Relaxed structures: P-6m2 NbN(10-10) on Fm-3m TaC(100)

9 cells of NbN(10-10) on 8 of TaC(100), with [1-210] along [001]; the film is strained by +3.4% and +0.8% in the plane and −1.0% along its normal. The learned potential PET-MAD placed the film on the substrate, for up to three pairs of terminations. DFT then relaxed up to 6 Å on each side of the interface, with the rest of the substrate held and the rest of the film rigid, and the same atoms of each slab alone.

The interface (48 C, 45 N, 45 Nb and 48 Ta atoms), relaxed in r2SCAN+rVV10:
186
Lattice="6.3008 6.3008 0 -6.3008 6.3008 0 0 0 38.4" pbc="T T F"
C 0.004 0.003 7.077
C -3.147 3.153 7.077
C 0.004 3.153 7.077
C 3.154 3.153 7.077
C -3.147 6.303 7.077
C 0.004 6.303 7.077
C 3.154 6.303 7.077
C 0.004 9.454 7.077
Ta -1.571 1.579 7.299
Ta 1.579 1.579 7.299
Ta -4.721 4.73 7.299
Ta -1.571 4.73 7.299
Ta 1.579 4.73 7.299
Ta 4.73 4.73 7.299
Ta -1.571 7.88 7.299
Ta 1.579 7.88 7.299
Ta 0 0 9.436
C -1.575 1.576 9.357
C 1.576 1.576 9.357
Ta -3.15 3.15 9.436
Ta 0 3.15 9.436
Ta 3.151 3.15 9.436
C -4.725 4.726 9.357
C -1.575 4.726 9.357
C 1.576 4.726 9.357
C 4.726 4.726 9.357
Ta -3.15 6.301 9.436
Ta 0 6.301 9.436
Ta 3.151 6.301 9.436
C -1.575 7.876 9.357
C 1.576 7.876 9.357
Ta 0 9.451 9.436
C 0 0 11.608
Ta -1.575 1.575 11.608
Ta 1.575 1.575 11.608
C -3.15 3.15 11.608
C 0 3.15 11.608
C 3.15 3.15 11.608
Ta -4.726 4.726 11.608
Ta -1.575 4.726 11.608
Ta 1.575 4.726 11.608
Ta 4.726 4.726 11.608
C -3.15 6.301 11.608
C 0 6.301 11.608
C 3.15 6.301 11.608
Ta -1.575 7.876 11.608
Ta 1.575 7.876 11.608
C 0 9.451 11.608
C -4.725 4.726 13.842
C -1.58 4.73 13.846
C 1.581 4.731 13.845
C 4.723 4.728 13.844
C -4.721 7.871 13.847
C -1.576 7.875 13.843
C 1.577 7.874 13.844
C 4.72 7.87 13.845
Ta -0.004 0.022 13.9
Ta -3.129 3.148 13.901
Ta 3.127 3.153 13.9
Ta -3.149 6.3 13.874
Ta 0 6.278 13.901
Ta 3.152 6.3 13.867
Ta 0 9.451 13.861
Ta 0 3.151 13.96
C 0 0.001 16.11
C 3.149 3.149 16.11
C -3.151 3.151 16.11
C 0 3.15 16.104
Ta -1.617 4.767 16.101
Ta 1.619 4.769 16.095
C -3.151 6.301 16.146
C -0.002 6.3 16.11
C 3.15 6.301 16.143
Ta -4.685 7.835 16.102
Ta 4.681 7.832 16.095
Ta -1.538 7.914 16.112
Ta 1.545 7.906 16.107
C -0.001 9.451 16.113
Ta -1.546 10.997 16.107
Ta 1.536 10.988 16.112
Ta -0.002 3.151 18.133
Ta -0.009 0.087 18.3
Ta -3.065 3.142 18.299
Ta 3.063 3.159 18.301
C -1.601 4.751 18.338
Ta 0.008 6.215 18.299
C -4.701 7.851 18.338
C -1.561 7.891 18.271
C 1.567 7.884 18.28
C -1.568 11.019 18.28
C 1.559 11.011 18.27
C 1.597 4.749 18.352
C 4.702 7.853 18.352
Ta -3.151 6.3 18.531
Ta -0.001 9.451 18.459
Ta 3.149 6.301 18.652
N 0.001 9.45 20.537
N 0.011 0.944 20.601
N 2.207 3.139 20.6
N -2.204 3.16 20.601
N -0.01 5.355 20.601
N -4.098 5.351 20.663
N 4.082 5.37 20.652
N -2.2 7.249 20.663
N 2.222 7.229 20.651
Nb 0.001 3.15 21.255
Nb 2.101 5.249 21.335
Nb -2.101 5.252 21.336
Nb -4.197 7.348 21.335
Nb -0.001 7.328 21.292
Nb 4.202 7.35 21.335
Nb -2.121 9.448 21.293
Nb 2.124 9.453 21.292
Nb 0.004 11.572 21.293
N 1.047 2.104 22.994
N -1.044 4.195 22.994
N 3.157 4.192 23.007
N -3.149 6.3 23.042
N 1.044 6.306 23.006
N 5.259 6.294 23.007
N -1.048 8.401 22.979
N 3.146 8.408 23.006
N 1.05 10.499 22.979
Nb -1.039 2.109 23.841
Nb -3.155 4.197 23.847
Nb 1.042 4.19 23.841
Nb -5.252 6.295 23.847
Nb -1.046 6.306 23.847
Nb -3.144 8.403 23.847
Nb 1.051 8.401 23.835
Nb -1.048 10.5 23.835
Nb 3.152 6.3 23.856
N 0.002 1.05 25.532
N -2.098 3.15 25.532
N 2.103 3.15 25.532
N -4.198 5.25 25.532
N 0.002 5.25 25.532
N 4.203 5.25 25.532
N -2.098 7.351 25.532
N 2.103 7.351 25.532
N 0.002 9.451 25.532
Nb -0.001 3.149 26.372
Nb -2.101 5.249 26.372
Nb 2.1 5.249 26.372
Nb -4.201 7.349 26.372
Nb -0.001 7.35 26.372
Nb 4.2 7.349 26.372
Nb -2.101 9.45 26.372
Nb 2.1 9.45 26.372
Nb -0.001 11.55 26.372
N 1.05 2.1 28.052
N -1.05 4.201 28.052
N 3.15 4.201 28.052
N -3.15 6.301 28.052
N 1.05 6.301 28.052
N 5.251 6.301 28.052
N -1.05 8.401 28.052
N 3.15 8.401 28.052
N 1.05 10.502 28.052
Nb -1.05 2.099 28.907
Nb -3.15 4.2 28.907
Nb 1.051 4.2 28.907
Nb -5.25 6.3 28.907
Nb -1.05 6.3 28.907
Nb 3.151 6.3 28.907
Nb -3.15 8.4 28.907
Nb 1.051 8.4 28.907
Nb -1.05 10.5 28.907
N 0 1.049 30.601
N -2.1 3.149 30.601
N 2.1 3.149 30.601
N -4.201 5.249 30.601
N 0 5.249 30.601
N 4.2 5.249 30.601
N -2.1 7.349 30.601
N 2.1 7.349 30.601
N 0 9.45 30.601
Nb 0 3.152 31.374
Nb -2.1 5.253 31.374
Nb 2.1 5.253 31.374
Nb -4.2 7.353 31.374
Nb 0 7.353 31.374
Nb 4.201 7.353 31.374
Nb -2.1 9.453 31.374
Nb 2.1 9.453 31.374
Nb 0 11.553 31.374

The strained slab of P-6m2 NbN(10-10) alone (45 N and 45 Nb atoms), relaxed in r2SCAN+rVV10:
90
Lattice="6.3008 6.3008 0 -6.3008 6.3008 0 0 0 24" pbc="T T F"
N 0.009 1.044 6.675
N -2.091 3.144 6.675
N 2.109 3.144 6.675
N -4.191 5.245 6.675
N 0.009 5.245 6.675
N 4.21 5.245 6.675
N -2.091 7.345 6.675
N 2.109 7.345 6.675
N 0.009 9.445 6.675
Nb 0.009 3.145 7.241
Nb -2.092 5.245 7.241
Nb 2.109 5.245 7.241
Nb -4.192 7.346 7.241
Nb 0.009 7.345 7.241
Nb 4.209 7.345 7.241
Nb -2.092 9.446 7.241
Nb 2.109 9.446 7.241
Nb 0.009 11.546 7.241
N 1.06 2.094 9.009
N -1.041 4.194 9.009
N 3.16 4.194 9.009
N -3.141 6.294 9.009
N 1.06 6.295 9.009
N 5.26 6.295 9.009
N -1.041 8.395 9.009
N 3.16 8.395 9.009
N 1.06 10.495 9.009
Nb -1.041 2.094 9.831
Nb -3.141 4.194 9.831
Nb 1.059 4.194 9.831
Nb -5.241 6.295 9.831
Nb -1.041 6.295 9.831
Nb 3.16 6.295 9.831
Nb -3.141 8.395 9.831
Nb 1.059 8.395 9.831
Nb -1.041 10.495 9.831
N 0.01 1.044 11.527
N -2.09 3.144 11.527
N 2.111 3.144 11.527
N -4.19 5.245 11.527
N 0.01 5.245 11.527
N 4.211 5.245 11.527
N -2.09 7.345 11.527
N 2.111 7.345 11.527
N 0.01 9.445 11.527
Nb 0.007 3.143 12.368
Nb -2.093 5.244 12.368
Nb 2.108 5.244 12.368
Nb -4.193 7.344 12.368
Nb 0.007 7.344 12.368
Nb 4.208 7.344 12.368
Nb -2.093 9.444 12.368
Nb 2.108 9.444 12.368
Nb 0.007 11.544 12.368
N 1.058 2.095 14.048
N -1.042 4.195 14.048
N 3.158 4.195 14.048
N -3.142 6.295 14.048
N 1.058 6.295 14.048
N 5.259 6.295 14.048
N -1.042 8.395 14.048
N 3.158 8.395 14.048
N 1.058 10.496 14.048
Nb -1.042 2.094 14.903
Nb -3.142 4.194 14.903
Nb 1.059 4.194 14.903
Nb -5.242 6.294 14.903
Nb -1.042 6.294 14.903
Nb 3.159 6.294 14.903
Nb -3.142 8.394 14.903
Nb 1.059 8.394 14.903
Nb -1.042 10.495 14.903
N 0.008 1.043 16.596
N -2.092 3.143 16.596
N 2.108 3.143 16.596
N -4.193 5.243 16.596
N 0.008 5.243 16.596
N 4.208 5.243 16.596
N -2.093 7.344 16.596
N 2.108 7.344 16.596
N 0.008 9.444 16.596
Nb 0.008 3.147 17.369
Nb -2.092 5.247 17.369
Nb 2.108 5.247 17.369
Nb -4.192 7.347 17.369
Nb 0.008 7.347 17.369
Nb 4.209 7.347 17.369
Nb -2.092 9.447 17.369
Nb 2.108 9.447 17.369
Nb 0.008 11.547 17.369
